Relaxed structures: I-42d SiO2(100) on Fm-3m MnS(100)

3 cells of SiO2(100) on 4 of MnS(100), with [001] along [01-1]; the film is strained by −0.5% and −0.5% in the plane and −0.1% along its normal. The learned potential PET-MAD placed the film on the substrate, for up to three pairs of terminations. DFT then relaxed up to 6 Å on each side of the interface, with the rest of the substrate held and the rest of the film rigid, and the same atoms of each slab alone.

The interface (56 Mn, 96 O, 56 S and 48 Si atoms), relaxed in r2SCAN+rVV10:
256
Lattice="0 7.261 0 -14.5841 0 0 0 0 50.4" pbc="T T F"
S -12.762 1.75 6.657
S -9.116 1.75 6.657
S -5.47 1.75 6.657
S -1.824 1.75 6.657
S -12.762 5.382 6.657
S -9.116 5.382 6.657
S -5.47 5.382 6.657
S -1.824 5.382 6.657
Mn -10.941 3.568 6.844
Mn -7.295 3.568 6.844
Mn -3.648 3.568 6.844
Mn -0.003 3.568 6.844
Mn -10.94 7.199 6.842
Mn -7.294 7.199 6.842
Mn -3.648 7.199 6.842
Mn -0.002 7.199 6.842
Mn -12.762 1.754 9.277
Mn -9.116 1.754 9.277
Mn -5.47 1.754 9.277
Mn -1.824 1.754 9.277
Mn -12.762 5.384 9.276
Mn -9.116 5.384 9.276
Mn -5.47 5.384 9.276
Mn -1.824 5.384 9.276
S -10.939 3.567 9.361
S -7.293 3.567 9.361
S -3.647 3.567 9.361
S -0.001 3.567 9.361
S -10.938 7.198 9.359
S -7.292 7.198 9.359
S -3.646 7.198 9.359
S 0 7.198 9.359
S -12.761 1.753 11.933
S -9.115 1.753 11.933
S -5.469 1.753 11.933
S -1.823 1.753 11.933
Mn -10.938 3.568 11.933
Mn -7.292 3.568 11.933
Mn -3.646 3.568 11.933
Mn 0 3.568 11.933
S -12.761 5.383 11.933
S -9.115 5.383 11.933
S -5.469 5.383 11.933
S -1.823 5.383 11.933
Mn -10.938 7.199 11.933
Mn -7.292 7.199 11.933
Mn -3.646 7.199 11.933
Mn 0 7.199 11.933
Mn -12.761 1.768 14.506
Mn -9.115 1.768 14.506
Mn -5.469 1.768 14.506
Mn -1.823 1.768 14.506
S -10.938 3.584 14.506
S -7.292 3.584 14.506
S -3.646 3.584 14.506
S 0 3.584 14.506
Mn -12.761 5.399 14.506
Mn -9.115 5.399 14.506
Mn -5.469 5.399 14.506
Mn -1.823 5.399 14.506
S -10.938 7.214 14.506
S -7.292 7.214 14.506
S -3.646 7.214 14.506
S 0 7.214 14.506
S -12.761 1.784 17.078
S -9.115 1.784 17.078
S -5.469 1.784 17.078
S -1.823 1.784 17.078
Mn -10.938 3.599 17.078
Mn -7.292 3.599 17.078
Mn -3.646 3.599 17.078
Mn 0 3.599 17.078
S -12.761 5.415 17.078
S -9.115 5.415 17.078
S -5.469 5.415 17.078
S -1.823 5.415 17.078
Mn -10.938 7.23 17.078
Mn -7.292 7.23 17.078
Mn -3.646 7.23 17.078
Mn 0 7.23 17.078
Mn -9.072 5.413 19.502
Mn -1.836 5.474 19.534
Mn -12.829 1.735 19.594
S -10.879 3.622 19.634
Mn -5.449 5.514 19.556
S -10.866 7.144 19.63
S -7.313 7.194 19.649
S -0.041 7.204 19.582
Mn -5.452 1.728 19.731
Mn -9.102 1.772 19.705
Mn -1.819 1.769 19.699
S -0.049 3.649 19.688
Mn -12.839 5.451 19.743
S -3.637 7.211 19.669
S -3.709 3.717 19.908
S -7.272 3.741 19.954
S -12.627 1.641 22.003
S -1.757 1.977 22.14
Mn -11.073 3.568 22.139
Mn -10.999 7.107 22.121
S -5.619 1.556 22.206
S -9.264 1.786 22.196
S -12.709 5.361 22.221
Mn -14.347 3.569 22.31
Mn -7.35 3.315 22.404
Mn -3.837 3.238 22.545
Mn -7.553 0.28 23.142
Mn -3.453 0.368 23.375
Mn -14.487 0.921 23.372
S -9.327 5.407 23.405
S -4.938 5.45 23.485
S -1.218 6.222 23.692
O -14.001 2.653 24.254
O -3.683 2.062 24.405
O -7.766 1.206 24.788
O -11.636 3.851 24.782
O -6.745 3.658 24.897
O -1.871 3.804 25.188
Si -10.219 4.537 25.215
Si -13.1 3.362 25.366
Si -5.545 4.662 25.388
Si -0.94 5.085 25.465
Si -7.79 2.567 25.57
Si -3.134 2.91 25.638
O -9.218 3.359 25.658
O -13.977 4.678 25.811
O -4.341 3.889 26.145
O -10.548 5.562 26.422
O -6.116 5.713 26.49
O -12.754 2.369 26.604
O -1.515 5.845 26.769
O -2.599 1.994 26.85
O -7.335 2.271 27.093
O -9.209 0.312 27.334
O -14.31 0.371 27.349
O -4.424 0.221 27.376
Si -13.009 1.247 27.739
Si -10.425 6.575 27.692
Si -5.636 6.518 27.826
O -11.761 0.219 27.87
Si -8.011 1.135 28.021
Si -3.247 1.111 28.024
Si -0.855 6.675 27.986
O -6.867 0.086 28.46
O -2.061 0.234 28.685
O -5.092 5.599 29.037
O -13.365 2.001 29.125
O -10.095 5.744 29.053
O -0.218 5.708 29.112
O -3.845 2.064 29.171
O -8.654 1.948 29.253
O -11.725 3.897 29.797
O -6.878 3.904 29.787
O -1.995 3.887 29.775
Si -12.938 2.988 30.331
Si -8.077 2.988 30.331
Si -3.216 2.988 30.331
Si -10.508 4.806 30.33
Si -5.646 4.806 30.33
Si -0.785 4.806 30.33
O -14.155 3.895 30.872
O -9.294 3.895 30.872
O -4.433 3.895 30.872
O -12.399 2.083 31.551
O -7.537 2.083 31.551
O -2.676 2.083 31.551
O -11.047 5.712 31.55
O -6.185 5.712 31.55
O -1.324 5.712 31.55
O -14.155 0.268 32.228
O -9.293 0.268 32.228
O -4.432 0.268 32.228
Si -12.938 1.176 32.771
Si -8.077 1.176 32.771
Si -3.216 1.176 32.771
Si -10.508 6.618 32.771
Si -5.646 6.618 32.771
Si -0.785 6.618 32.771
O -11.725 0.265 33.313
O -6.863 0.265 33.313
O -2.002 0.265 33.313
O -13.477 2.082 33.991
O -8.616 2.082 33.991
O -3.755 2.082 33.991
O -9.968 5.713 33.991
O -5.107 5.713 33.991
O -0.245 5.713 33.991
O -11.724 3.898 34.668
O -6.863 3.898 34.668
O -2.001 3.898 34.668
Si -12.938 2.988 35.211
Si -8.077 2.988 35.211
Si -3.216 2.988 35.211
Si -10.508 4.806 35.211
Si -5.646 4.806 35.211
Si -0.785 4.806 35.211
O -14.155 3.895 35.753
O -9.294 3.895 35.753
O -4.433 3.895 35.753
O -12.399 2.083 36.432
O -7.537 2.083 36.432
O -2.676 2.083 36.432
O -11.047 5.712 36.431
O -6.185 5.712 36.431
O -1.324 5.712 36.431
O -14.155 0.268 37.108
O -9.293 0.268 37.108
O -4.432 0.268 37.108
Si -12.938 1.176 37.651
Si -8.077 1.176 37.651
Si -3.216 1.176 37.651
Si -10.508 6.618 37.651
Si -5.646 6.618 37.651
Si -0.785 6.618 37.651
O -11.725 0.265 38.193
O -6.863 0.265 38.193
O -2.002 0.265 38.193
O -13.476 2.078 38.881
O -8.615 2.078 38.881
O -3.753 2.078 38.881
O -9.965 5.712 38.876
O -5.104 5.712 38.876
O -0.242 5.712 38.876
O -11.813 4.004 39.576
O -6.952 4.004 39.576
O -2.091 4.004 39.576
Si -12.995 3.041 40.076
Si -8.134 3.041 40.076
Si -3.272 3.041 40.076
Si -10.557 4.863 40.12
Si -5.695 4.863 40.12
Si -0.834 4.863 40.12
O -14.252 3.863 40.64
O -9.39 3.863 40.64
O -4.529 3.863 40.64
O -12.34 2.108 41.271
O -7.478 2.108 41.271
O -2.617 2.108 41.271
O -11.056 5.843 41.302
O -6.195 5.843 41.302
O -1.333 5.843 41.302
O -14.078 0.259 41.963
O -9.216 0.259 41.963
O -4.355 0.259 41.963
Si -12.626 0.797 42.102
Si -7.765 0.797 42.102
Si -2.903 0.797 42.102
Si -10.322 6.422 42.69
Si -5.46 6.422 42.69
Si -0.599 6.422 42.69
O -11.527 0.294 43.089
O -6.666 0.294 43.089
O -1.804 0.294 43.089
O -14.577 5.507 43.73
O -9.715 5.507 43.73
O -4.854 5.507 43.73

The strained slab of I-42d SiO2(100) alone (96 O and 48 Si atoms), relaxed in r2SCAN+rVV10:
144
Lattice="0 7.261 0 -14.5841 0 0 0 0 33.6" pbc="T T F"
O -8.936 2.169 7.105
O -13.65 1.897 7.165
O -6.863 3.965 7.675
O -11.647 3.805 7.767
O -1.961 3.666 7.869
Si -8.156 2.998 8.112
Si -12.919 2.778 8.161
O -4.096 4.821 8.242
Si -5.643 4.301 8.635
Si -3.417 3.369 8.688
Si -0.834 4.418 8.665
Si -10.622 4.553 8.667
O -13.931 4.037 8.796
O -9.115 4.249 8.836
O -4.943 2.805 8.979
O -7.636 2.274 9.524
O -1.288 5.655 9.538
O -12.348 2.17 9.598
O -11.13 5.746 9.575
O -6.099 5.403 9.73
O -2.661 2.377 9.764
O -14.083 0.24 10.213
O -4.351 0.2 10.189
O -9.284 0.281 10.211
Si -8.056 1.245 10.666
Si -5.599 6.566 10.738
Si -12.9 1.21 10.757
Si -3.24 1.213 10.773
Si -0.737 6.645 10.753
Si -10.484 6.666 10.789
O -6.817 0.291 11.098
O -1.954 0.322 11.199
O -11.694 0.308 11.347
O -8.572 2.043 11.993
O -13.498 2.076 11.992
O -9.978 5.695 11.975
O -0.27 5.707 11.976
O -3.796 2.006 12.06
O -5.08 5.779 12.06
O -2.002 3.885 12.647
O -11.728 3.891 12.663
O -6.865 3.9 12.666
Si -12.94 2.979 13.21
Si -8.079 2.979 13.21
Si -3.218 2.979 13.21
Si -10.51 4.798 13.21
Si -5.648 4.798 13.21
Si -0.787 4.798 13.21
O -14.157 3.887 13.752
O -9.296 3.887 13.752
O -4.434 3.887 13.752
O -12.401 2.075 14.431
O -7.539 2.075 14.431
O -2.678 2.075 14.431
O -11.049 5.704 14.43
O -6.187 5.704 14.43
O -1.326 5.704 14.43
O -14.157 0.26 15.108
O -9.296 0.26 15.108
O -4.434 0.26 15.108
Si -12.941 1.168 15.65
Si -8.079 1.168 15.65
Si -3.218 1.168 15.65
Si -10.51 6.61 15.65
Si -5.648 6.61 15.65
Si -0.787 6.61 15.65
O -11.727 0.256 16.192
O -6.865 0.256 16.192
O -2.004 0.256 16.192
O -13.479 2.073 16.87
O -8.618 2.073 16.87
O -3.757 2.073 16.87
O -9.97 5.705 16.871
O -5.109 5.705 16.871
O -0.247 5.705 16.871
O -11.726 3.89 17.548
O -6.865 3.89 17.548
O -2.003 3.89 17.548
Si -12.94 2.979 18.091
Si -8.079 2.979 18.091
Si -3.218 2.979 18.091
Si -10.51 4.798 18.09
Si -5.648 4.798 18.09
Si -0.787 4.798 18.09
O -14.157 3.887 18.633
O -9.296 3.887 18.633
O -4.434 3.887 18.633
O -12.401 2.075 19.311
O -7.539 2.075 19.311
O -2.678 2.075 19.311
O -11.049 5.704 19.311
O -6.187 5.704 19.311
O -1.326 5.704 19.311
O -14.157 0.26 19.988
O -9.296 0.26 19.988
O -4.434 0.26 19.988
Si -12.941 1.168 20.531
Si -8.079 1.168 20.531
Si -3.218 1.168 20.531
Si -10.51 6.61 20.531
Si -5.648 6.61 20.531
Si -0.787 6.61 20.531
O -11.727 0.256 21.073
O -6.865 0.256 21.073
O -2.004 0.256 21.073
O -13.478 2.069 21.761
O -8.617 2.069 21.761
O -3.755 2.069 21.761
O -9.967 5.703 21.756
O -5.106 5.703 21.756
O -0.244 5.703 21.756
O -11.816 3.995 22.456
O -6.954 3.995 22.456
O -2.093 3.995 22.456
Si -12.997 3.033 22.956
Si -8.136 3.033 22.956
Si -3.274 3.033 22.956
Si -10.559 4.855 23
Si -5.697 4.855 23
Si -0.836 4.855 23
O -14.254 3.854 23.52
O -9.392 3.854 23.52
O -4.531 3.854 23.52
O -12.342 2.1 24.15
O -7.48 2.1 24.15
O -2.619 2.1 24.15
O -11.058 5.835 24.182
O -6.197 5.835 24.182
O -1.335 5.835 24.182
O -14.08 0.25 24.842
O -9.218 0.25 24.842
O -4.357 0.25 24.842
Si -12.628 0.788 24.982
Si -7.767 0.788 24.982
Si -2.905 0.788 24.982
Si -10.323 6.414 25.57
Si -5.462 6.414 25.57
Si -0.601 6.414 25.57
O -11.529 0.285 25.968
O -6.668 0.285 25.968
O -1.806 0.285 25.968
O -14.579 5.499 26.61
O -9.717 5.499 26.61
O -4.856 5.499 26.61
